Relaxed structures: InS

The crystal structure of InS was changed from R-3m to rocksalt or zinc blende. The composition was held, and the atoms and the lattice relaxed within each structure's symmetry.

InS (R-3m), relaxed in optB88-vdW (VASP):
{"group": "R-3m", "cell": {"a": 3.922, "c": 24.441}, "sites": [["In", "6c", 0, 0, 0.0576], ["S", "6c", 0, 0, 0.2274]]}

InS (Fm-3m), unstable to distortion according to a learned potential, relaxed in rev-vdW-DF2 (Quantum ESPRESSO):
{"group": "Fm-3m", "cell": {"a": 5.655}, "sites": [["In", "4a", 0, 0, 0], ["S", "4b", 0, 0, 0.5]]}

InS (Fm-3m), unstable to distortion according to a learned potential, relaxed in optB88-vdW (VASP):
{"group": "Fm-3m", "cell": {"a": 5.691}, "sites": [["In", "4a", 0, 0, 0], ["S", "4b", 0, 0, 0.5]]}

InS (F-43m), unstable to distortion according to a learned potential, relaxed in r2SCAN+D3(BJ) (VASP):
{"group": "F-43m", "cell": {"a": 6.218}, "sites": [["In", "4a", 0, 0, 0], ["S", "4d", 0.25, 0.25, 0.75]]}

InS (F-43m), unstable to distortion according to a learned potential, relaxed in rev-vdW-DF2 (Quantum ESPRESSO):
{"group": "F-43m", "cell": {"a": 6.265}, "sites": [["In", "4a", 0, 0, 0], ["S", "4d", 0.25, 0.25, 0.75]]}

InS (F-43m), unstable to distortion according to a learned potential, relaxed in optB88-vdW (VASP):
{"group": "F-43m", "cell": {"a": 6.291}, "sites": [["In", "4a", 0, 0, 0], ["S", "4d", 0.25, 0.25, 0.75]]}
